Relaxed structures from a DFT study of the reaction AlH(CH3)2* → Al(CH3)2* + H* on Al-terminated θ-CuAl2(001) precovered with 2.2 acac per nm²

They can include metastable forms and reference structures, such as a clean host or a free molecule. Learned potentials proposed many of the starting structures, and made any amorphous part.

A slab (Al80C20Cu30H28O8), relaxed in rev-vdW-DF2 with the first 60 atoms held:
166
Lattice="13.5152 0 0 0 13.5152 0 0 0 25" pbc="T T F"
Al 2.275 0.068 6
Al 5.474 0.428 6
Al 13.447 2.275 6
Al 3.131 2.635 6
Al 7.681 2.771 6
Al 10.88 3.131 6
Al 5.338 4.978 6
Al 8.537 5.338 6
Al 13.087 5.474 6
Al 2.771 5.834 6
Al 10.744 7.681 6
Al 0.428 8.041 6
Al 4.978 8.177 6
Al 8.177 8.537 6
Al 2.635 10.384 6
Al 5.834 10.744 6
Al 10.384 10.88 6
Al 0.068 11.24 6
Al 8.041 13.087 6
Al 11.24 13.447 6
Cu 0 0 7.218
Cu 9.461 1.352 7.218
Cu 5.406 2.703 7.218
Cu 1.352 4.055 7.218
Cu 10.812 5.406 7.218
Cu 6.758 6.758 7.218
Cu 2.703 8.109 7.218
Cu 12.164 9.461 7.218
Cu 8.109 10.812 7.218
Cu 4.055 12.164 7.218
Al 3.987 0.924 8.435
Al 7.186 1.284 8.435
Al 11.736 1.419 8.435
Al 1.419 1.779 8.435
Al 9.393 3.627 8.435
Al 12.591 3.987 8.435
Al 3.627 4.122 8.435
Al 6.826 4.482 8.435
Al 1.284 6.33 8.435
Al 4.482 6.69 8.435
Al 9.033 6.826 8.435
Al 12.232 7.186 8.435
Al 6.69 9.033 8.435
Al 9.889 9.393 8.435
Al 0.924 9.529 8.435
Al 4.122 9.889 8.435
Al 12.096 11.736 8.435
Al 1.779 12.096 8.435
Al 6.33 12.232 8.435
Al 9.529 12.591 8.435
Cu 0 0 9.653
Cu 9.461 1.352 9.653
Cu 5.406 2.703 9.653
Cu 1.352 4.055 9.653
Cu 10.812 5.406 9.653
Cu 6.758 6.758 9.653
Cu 2.703 8.109 9.653
Cu 12.164 9.461 9.653
Cu 8.109 10.812 9.653
Cu 4.055 12.164 9.653
Al 8.525 5.256 10.704
Al 11.21 13.416 10.741
Al 2.262 0.11 10.767
Al 3.104 2.628 10.765
Al 7.642 2.743 10.844
Al 13.067 5.506 10.823
Al 2.818 5.831 10.814
Al 0.408 8.1 10.834
Al 4.978 8.201 10.816
Al 8.239 8.487 10.827
Al 2.627 10.388 10.835
Al 10.359 10.89 10.791
Al 0.104 11.232 10.837
Al 8.007 13.082 10.806
Al 5.471 0.43 10.852
Al 13.482 2.269 10.931
Al 10.921 3.11 10.854
Al 5.348 4.962 10.895
Al 5.811 10.772 10.902
Al 10.845 7.638 10.989
Cu 6.743 6.702 12.042
Cu 9.43 1.373 12.13
Cu 10.812 5.367 12.126
Cu 2.684 8.149 12.133
Cu 12.155 9.523 12.111
Cu 4.027 12.224 12.068
Cu 5.38 2.715 12.151
Cu 1.299 4.072 12.152
Cu 8.054 10.744 12.208
Cu 0.015 13.505 12.154
Al 1.102 6.432 12.892
Al 3.742 1.003 13.027
Al 11.676 1.345 13.028
Al 9.156 3.698 13.024
Al 3.567 4.167 13.034
Al 6.528 8.962 13.044
Al 11.895 11.811 13.013
Al 7.108 1.092 13.064
Al 8.913 6.598 13.062
Al 9.902 9.358 13.085
Al 1.781 12.077 13.057
Al 4.518 6.966 13.249
Al 3.991 10.033 13.228
Al 9.394 12.621 13.165
Al 12.555 4.177 13.315
Al 6.689 4.542 13.413
Al 6.228 12.1 13.389
Al 1.296 1.866 13.452
Al 0.642 9.192 13.492
Al 12.271 6.939 14.089
O 9.476 7.927 14.234
O 12.249 2.586 14.285
O 4.195 5.454 14.285
O 1.544 10.653 14.265
O 5.505 7.982 14.518
O 12.645 5.176 14.916
C 2.92 10.357 14.942
C 5.447 4.992 15.035
O 13.197 8.518 15.018
O 5.568 11.54 14.984
C 13.51 2.248 15.056
C 10.62 7.525 15.166
H 12.92 0.163 15.325
H 4.609 2.994 15.306
H 2.423 8.261 15.365
H 9.709 5.577 15.57
C 6.066 7.413 15.654
C 3.304 11.589 15.678
C 4.568 12.09 15.704
C 12.303 9.211 15.806
H 13.274 11.129 15.826
H 5.397 0.542 15.886
C 13.197 1.041 15.932
C 0.403 3.404 15.898
C 5.013 3.826 15.908
C 0.027 4.701 15.866
C 6.013 6.083 15.874
C 11.031 8.76 15.883
C 2.736 9.182 15.887
H 7.539 8.927 16.02
C 10.038 6.482 16.11
H 1.105 6.522 16.233
H 2.56 12.042 16.347
H 3.706 8.969 16.36
H 0.574 0.767 16.518
H 5.879 3.432 16.463
C 6.708 8.423 16.548
H 10.323 9.273 16.547
C 12.81 10.415 16.526
C 4.963 13.275 16.534
H 12.372 1.262 16.634
H 4.243 4.139 16.637
H 1.132 3.144 16.672
H 9.177 6.886 16.67
H 2.008 9.397 16.688
H 6.487 5.737 16.798
C 0.543 5.753 16.791
H 10.803 6.162 16.833
H 5.991 9.213 16.828
H 4.107 0.18 17.079
H 11.987 10.912 17.056
H 13.227 6.273 17.3
H 0.073 10.139 17.255
H 5.748 12.992 17.253
H 7.103 7.956 17.459
H 1.204 5.32 17.552
